Relaxed crystal structures

TiRu2 (P-3m1), relaxed in r2SCAN:
{"group": "P-3m1", "cell": {"a": 4.241, "c": 2.746}, "sites": [["Ti", "1a", 0, 0, 0], ["Ru", "2d", "1/3", "2/3", 0.2834]]}

TiRu2 (I4/mmm), relaxed in r2SCAN:
{"group": "I4/mmm", "cell": {"a": 3.034, "c": 9.301}, "sites": [["Ti", "2a", 0, 0, 0], ["Ru", "4e", 0, 0, 0.3438]]}

MoTc2 (I4/mmm), no spin, relaxed in r2SCAN:
{"group": "I4/mmm", "cell": {"a": 3.097, "c": 9.284}, "sites": [["Mo", "2a", 0, 0, 0], ["Tc", "4e", 0, 0, 0.3383]]}

TiRu2 (P21/m), relaxed in r2SCAN:
{"group": "P2_1/m", "cell": {"a": 5.361, "b": 4.308, "c": 44.111, "beta": 89.23}, "sites": [["Ru", "2e", 0.9972, 0.25, 0.0175], ["Ru", "2e", 0.4982, 0.25, 0.0177], ["Ru", "2e", 0.2449, 0.75, 0.0354], ["Ru", "2e", 0.7469, 0.75, 0.0353], ["Ru", "2e", 0.2438, 0.25, 0.071], ["Ru", "2e", 0.7419, 0.25, 0.0707], ["Ru", "2e", 0.9897, 0.75, 0.0889], ["Ru", "2e", 0.4918, 0.75, 0.0887], ["Ru", "2e", 0.978, 0.25, 0.1235], ["Ru", "2e", 0.4907, 0.25, 0.1231], ["Ru", "2e", 0.2348, 0.75, 0.1412], ["Ru", "2e", 0.7326, 0.75, 0.1419], ["Ti", "2e", 0.2108, 0.25, 0.175], ["Ru", "2e", 0.7162, 0.25, 0.1768], ["Ti", "2e", 0.529, 0.75, 0.2006], ["Ru", "2e", 1.0283, 0.75, 0.2029], ["Ti", "2e", 0.8616, 0.25, 0.231], ["Ru", "2e", 0.3626, 0.25, 0.2314], ["Ti", "2e", 0.1923, 0.75, 0.2586], ["Ru", "2e", 0.6908, 0.75, 0.2594], ["Ti", "2e", 0.5214, 0.25, 0.2874], ["Ru", "2e", 0.022, 0.25, 0.2878], ["Ti", "2e", 0.8527, 0.75, 0.3157], ["Ru", "2e", 0.3524, 0.75, 0.316], ["Ti", "2e", 0.1825, 0.25, 0.3442], ["Ru", "2e", 0.6826, 0.25, 0.3443], ["Ti", "2e", 0.5129, 0.75, 0.3725], ["Ru", "2e", 0.0128, 0.75, 0.3726], ["Ti", "2e", 0.8432, 0.25, 0.4008], ["Ru", "2e", 0.3433, 0.25, 0.4009], ["Ti", "2e", 0.1737, 0.75, 0.4292], ["Ru", "2e", 0.6737, 0.75, 0.4292], ["Ti", "2e", 0.5042, 0.25, 0.4575], ["Ru", "2e", 0.0042, 0.25, 0.4575], ["Ti", "2e", 0.8347, 0.75, 0.4858], ["Ru", "2e", 0.3347, 0.75, 0.4858]]}

TiRu2 (Cmcm), relaxed in r2SCAN:
{"group": "Cmcm", "cell": {"a": 114.774, "b": 4.507, "c": 4.287}, "sites": [["Ti", "4c", 0, 0.25, 0.25], ["Ru", "8g", 0.0133, 0.75, 0.25], ["Ti", "8g", 0.0266, 0.25, 0.25], ["Ru", "8g", 0.0398, 0.75, 0.25], ["Ti", "8g", 0.0531, 0.25, 0.25], ["Ru", "8g", 0.0664, 0.75, 0.25], ["Ti", "8g", 0.0797, 0.25, 0.25], ["Ru", "8g", 0.0929, 0.75, 0.25], ["Ti", "8g", 0.1063, 0.2501, 0.25], ["Ru", "8g", 0.1195, 0.7501, 0.25], ["Ti", "8g", 0.1329, 0.2496, 0.25], ["Ru", "8g", 0.146, 0.7478, 0.25], ["Ti", "8g", 0.1595, 0.2333, 0.25], ["Ru", "8g", 0.1722, 0.6901, 0.25], ["Ru", "8g", 0.1847, 0.169, 0.25], ["Ru", "8g", 0.1962, 0.6662, 0.25], ["Ru", "8g", 0.2082, 0.1698, 0.25], ["Ru", "8g", 0.2203, 0.6684, 0.25], ["Ru", "8g", 0.2321, 0.1681, 0.25], ["Ru", "8g", 0.244, 0.6688, 0.25]]}

TiRu2 (Cm), relaxed in r2SCAN:
{"group": "Cm", "cell": {"a": 95.636, "b": 4.306, "c": 5.359, "beta": 89.31}, "sites": [["Ru", "2a", 0.0081, 0, 0.998], ["Ru", "2a", 0.0082, 0, 0.4991], ["Ru", "2a", 0.5164, 0, 0.2463], ["Ru", "2a", 0.5164, 0, 0.7474], ["Ru", "2a", 0.0326, 0, 0.2461], ["Ru", "2a", 0.0325, 0, 0.7452], ["Ru", "2a", 0.5408, 0, 0.993], ["Ru", "2a", 0.5409, 0, 0.4931], ["Ru", "2a", 0.0571, 0, 0.9869], ["Ru", "2a", 0.0574, 0, 0.4836], ["Ru", "2a", 0.5655, 0, 0.2353], ["Ru", "2a", 0.5654, 0, 0.7357], ["Ru", "2a", 0.0804, 0, 0.2277], ["Ru", "2a", 0.0812, 0, 0.7327], ["Ti", "2a", 0.5906, 0, 0.5028], ["Ru", "2a", 0.5927, 0, 0.0084], ["Ti", "2a", 0.106, 0, 0.8515], ["Ru", "2a", 0.1063, 0, 0.3562], ["Ti", "2a", 0.6183, 0, 0.1877], ["Ru", "2a", 0.619, 0, 0.6839], ["Ti", "2a", 0.1319, 0, 0.5164], ["Ru", "2a", 0.1321, 0, 0.0176], ["Ti", "2a", 0.6448, 0, 0.8484], ["Ru", "2a", 0.6451, 0, 0.3474], ["Ti", "2a", 0.1581, 0, 0.1784], ["Ru", "2a", 0.1581, 0, 0.6786], ["Ti", "2a", 0.6711, 0, 0.5097], ["Ru", "2a", 0.6712, 0, 0.0093], ["Ti", "2a", 0.1842, 0, 0.8403], ["Ru", "2a", 0.1842, 0, 0.3402], ["Ti", "2a", 0.6973, 0, 0.171], ["Ru", "2a", 0.6973, 0, 0.671], ["Ti", "2a", 0.2104, 0, 0.5018], ["Ru", "2a", 0.2104, 0, 0.0019], ["Ti", "2a", 0.7234, 0, 0.8326], ["Ru", "2a", 0.7235, 0, 0.3327], ["Ti", "2a", 0.2365, 0, 0.1635], ["Ru", "2a", 0.2365, 0, 0.6636], ["Ti", "2a", 0.7496, 0, 0.4944], ["Ru", "2a", 0.7496, 0, -0.0056], ["Ti", "2a", 0.2627, 0, 0.8253], ["Ru", "2a", 0.2627, 0, 0.3252], ["Ti", "2a", 0.7758, 0, 0.1561], ["Ru", "2a", 0.7757, 0, 0.6561], ["Ti", "2a", 0.2889, 0, 0.487], ["Ru", "2a", 0.2888, 0, 0.9869], ["Ti", "2a", 0.8019, 0, 0.8177], ["Ru", "2a", 0.8019, 0, 0.3178], ["Ti", "2a", 0.315, 0, 0.1486], ["Ru", "2a", 0.315, 0, 0.6485], ["Ti", "2a", 0.8281, 0, 0.4793], ["Ru", "2a", 0.828, 0, 0.9794], ["Ti", "2a", 0.3412, 0, 0.8101], ["Ru", "2a", 0.3411, 0, 0.3101], ["Ti", "2a", 0.8543, 0, 0.1404], ["Ru", "2a", 0.8541, 0, 0.6407], ["Ti", "2a", 0.3674, 0, 0.4721], ["Ru", "2a", 0.3672, 0, 0.9716], ["Ti", "2a", 0.8807, 0, 0.8017], ["Ru", "2a", 0.8803, 0, 0.303], ["Ti", "2a", 0.3934, 0, 0.1328], ["Ru", "2a", 0.3932, 0, 0.6317], ["Ti", "2a", 0.9074, 0, 0.4661], ["Ru", "2a", 0.9063, 0, 0.966], ["Ti", "2a", 0.4193, 0, 0.785], ["Ru", "2a", 0.4184, 0, 0.2797], ["Ru", "2a", 0.9349, 0, 0.7651], ["Ru", "2a", 0.9346, 0, 0.267], ["Ru", "2a", 0.443, 0, 0.0214], ["Ru", "2a", 0.4431, 0, 0.509], ["Ru", "2a", 0.959, 0, 0.0099], ["Ru", "2a", 0.959, 0, 0.5082], ["Ru", "2a", 0.4673, 0, 0.756], ["Ru", "2a", 0.4675, 0, 0.2578], ["Ru", "2a", 0.9837, 0, 0.7564], ["Ru", "2a", 0.9838, 0, 0.2543], ["Ru", "2a", 0.4919, 0, 0.0038], ["Ru", "2a", 0.4918, 0, 0.5034]]}

TiRu2 (P-1), relaxed in r2SCAN:
{"group": "P-1", "cell": {"a": 5.353, "b": 5.187, "c": 38.638, "alpha": 91.86, "beta": 86.73, "gamma": 107.91}, "sites": [["Ru", "2i", 0.2123, 0.8901, 0.0307], ["Ru", "2i", 0.7104, 0.8875, 0.0307], ["Ru", "2i", 0.0796, 0.3512, 0.0224], ["Ru", "2i", 0.5804, 0.3496, 0.022], ["Ru", "2i", 0.4955, 0.1285, 0.0844], ["Ru", "2i", 0.9937, 0.1263, 0.0847], ["Ru", "2i", 0.3686, 0.5939, 0.0755], ["Ru", "2i", 0.8687, 0.5957, 0.0754], ["Ru", "2i", 0.7799, 0.3615, 0.1368], ["Ru", "2i", 0.2854, 0.3637, 0.1348], ["Ru", "2i", 0.6563, 0.8181, 0.1296], ["Ru", "2i", 0.1615, 0.8306, 0.1288], ["Ti", "2i", 0.0043, 0.5923, 0.1896], ["Ru", "2i", 0.5034, 0.5884, 0.1914], ["Ti", "2i", 0.4819, 0.0786, 0.1851], ["Ru", "2i", 0.9831, 0.0838, 0.1889], ["Ti", "2i", 0.2209, 0.3393, 0.2453], ["Ti", "2i", 0.7198, 0.8477, 0.2454], ["Ru", "2i", 0.7203, 0.3433, 0.246], ["Ru", "2i", 0.221, 0.8442, 0.2458], ["Ti", "2i", 0.4496, 0.1011, 0.302], ["Ti", "2i", 0.9493, 0.6002, 0.3019], ["Ru", "2i", 0.9496, 0.1004, 0.3023], ["Ru", "2i", 0.4491, 0.601, 0.3023], ["Ti", "2i", 0.6783, 0.8576, 0.3586], ["Ti", "2i", 0.1782, 0.3578, 0.3586], ["Ru", "2i", 0.1782, 0.8577, 0.3587], ["Ru", "2i", 0.6782, 0.3578, 0.3587], ["Ti", "2i", 0.907, 0.6148, 0.4152], ["Ti", "2i", 0.407, 0.1146, 0.4151], ["Ru", "2i", 0.407, 0.6146, 0.4152], ["Ru", "2i", 0.9069, 0.1148, 0.4152], ["Ti", "2i", 0.1357, 0.3715, 0.4717], ["Ti", "2i", 0.6356, 0.8716, 0.4717], ["Ru", "2i", 0.6357, 0.3716, 0.4717], ["Ru", "2i", 0.1356, 0.8715, 0.4717]]}

TiRu2 (P63/mmc), relaxed in r2SCAN:
{"group": "P6_3/mmc", "cell": {"a": 5.01, "c": 8.312}, "sites": [["Ti", "4f", "1/3", "2/3", 0.0694], ["Ru", "2a", 0, 0, 0], ["Ru", "6h", 0.8271, 0.6542, 0.25]]}

TiRu2 (P21/m), relaxed in r2SCAN:
{"group": "P2_1/m", "cell": {"a": 5.362, "b": 4.301, "c": 29.538, "beta": 93.57}, "sites": [["Ti", "2e", 0.0216, 0.25, 0.0637], ["Ti", "2e", 0.0863, 0.25, 0.3247], ["Ti", "2e", 0.2981, 0.25, 0.8939], ["Ti", "2e", 0.3837, 0.25, 0.149], ["Ti", "2e", 0.5791, 0.25, 0.7251], ["Ti", "2e", 0.6596, 0.25, 0.9788], ["Ti", "2e", 0.7463, 0.25, 0.2352], ["Ti", "2e", 0.9371, 0.25, 0.8092], ["Ru", "2e", 0.0741, 0.25, 0.726], ["Ru", "2e", 0.1201, 0.25, 0.4859], ["Ru", "2e", 0.1595, 0.25, 0.9788], ["Ru", "2e", 0.1802, 0.25, 0.6422], ["Ru", "2e", 0.2419, 0.25, 0.2328], ["Ru", "2e", 0.3439, 0.25, 0.4075], ["Ru", "2e", 0.4, 0.25, 0.5662], ["Ru", "2e", 0.436, 0.25, 0.8096], ["Ru", "2e", 0.5211, 0.25, 0.0636], ["Ru", "2e", 0.5903, 0.25, 0.3181], ["Ru", "2e", 0.6196, 0.25, 0.486], ["Ru", "2e", 0.6749, 0.25, 0.6444], ["Ru", "2e", 0.798, 0.25, 0.894], ["Ru", "2e", 0.8415, 0.25, 0.4074], ["Ru", "2e", 0.8824, 0.25, 0.1481], ["Ru", "2e", 0.9029, 0.25, 0.5675]]}
